Relaxed point defects in Co3S4 (Fd-3m)

Each is one defect in a periodic cell, named by the atoms that it adds and removes. Nearby atoms may have rearranged, and its site needn't be the most stable one. Unless it was free, the lattice is the bulk crystal's, which may come from another functional.

One interstitial Sb atom (Co30S40Sb, net moment 1 μB), relaxed in r2SCAN with the lattice free:
71
Lattice="-0.0277 -9.4966 -0.0248 9.5293 -4.7087 4.7826 -4.7471 -4.7376 9.5006" pbc="T T T"
S 0.134 -2.092 0.125
Co 0.998 -5.976 1
Co 1.19 -8.434 1.184
S 2.289 -2.403 2.289
Co 0.007 -2.306 2.394
S -0.179 -9.562 2.527
S 2.461 -7.013 2.467
S 4.687 -4.839 2.518
Co 2.478 -4.659 2.478
S 0.172 -4.586 2.558
Co 3.556 -10.624 3.552
Co -1.237 -5.966 3.559
S -0.153 -11.72 4.619
S -2.31 -9.593 4.597
S 6.934 -9.611 4.571
S 4.609 -6.977 4.605
Co 7.088 -11.883 4.719
Co -0.043 -9.475 4.747
Co 2.34 -7.083 4.74
S 2.522 -4.828 4.687
S 4.831 -11.967 4.838
S 2.238 -9.348 4.85
Co 4.774 -4.726 4.766
S 0.086 -7.227 4.866
S 7.017 -4.614 4.866
Co 1.17 -13.01 5.913
Co 5.867 -8.204 5.984
S -2.527 -11.972 6.946
S 4.855 -14.093 6.996
S 6.996 -11.949 6.988
S 0.108 -9.358 6.995
S 2.257 -7.21 6.995
Co 7.116 -14.202 7.121
Co 4.734 -11.826 7.097
Co 2.365 -9.461 7.108
Co 0.001 -7.095 7.117
Co -2.373 -4.724 7.084
S 2.481 -11.716 7.208
S 4.62 -9.576 7.226
S -2.251 -6.986 7.24
S -0.104 -4.834 7.199
S 7.263 -6.958 7.252
Co -1.186 -10.691 8.248
Co 3.576 -5.913 8.286
S -2.222 -14.294 9.301
S 4.625 -11.731 9.341
Co -0.006 -14.21 9.427
S 2.489 -9.584 9.365
S -0.091 -6.963 9.371
S 2.233 -14.097 9.533
Co 2.368 -11.84 9.454
Co 4.749 -9.472 9.486
Co 7.143 -7.071 9.5
Co -2.338 -7.034 9.505
S 0.107 -11.958 9.565
S 7.008 -9.348 9.612
S 4.885 -7.214 9.576
S -2.179 -9.319 9.67
Co 6.006 -12.914 10.623
Co 1.196 -8.293 10.666
S 4.606 -14.334 11.633
S 0.069 -14.092 11.68
S 2.228 -11.972 11.719
S 4.895 -9.338 11.735
Co 4.74 -16.608 11.808
Co 2.298 -14.233 11.758
Co -0.019 -11.835 11.824
S 2.458 -16.504 11.928
Co 3.502 -10.579 12.956
Sb 4.553 -13.878 13.997
S 4.596 -16.786 14.072
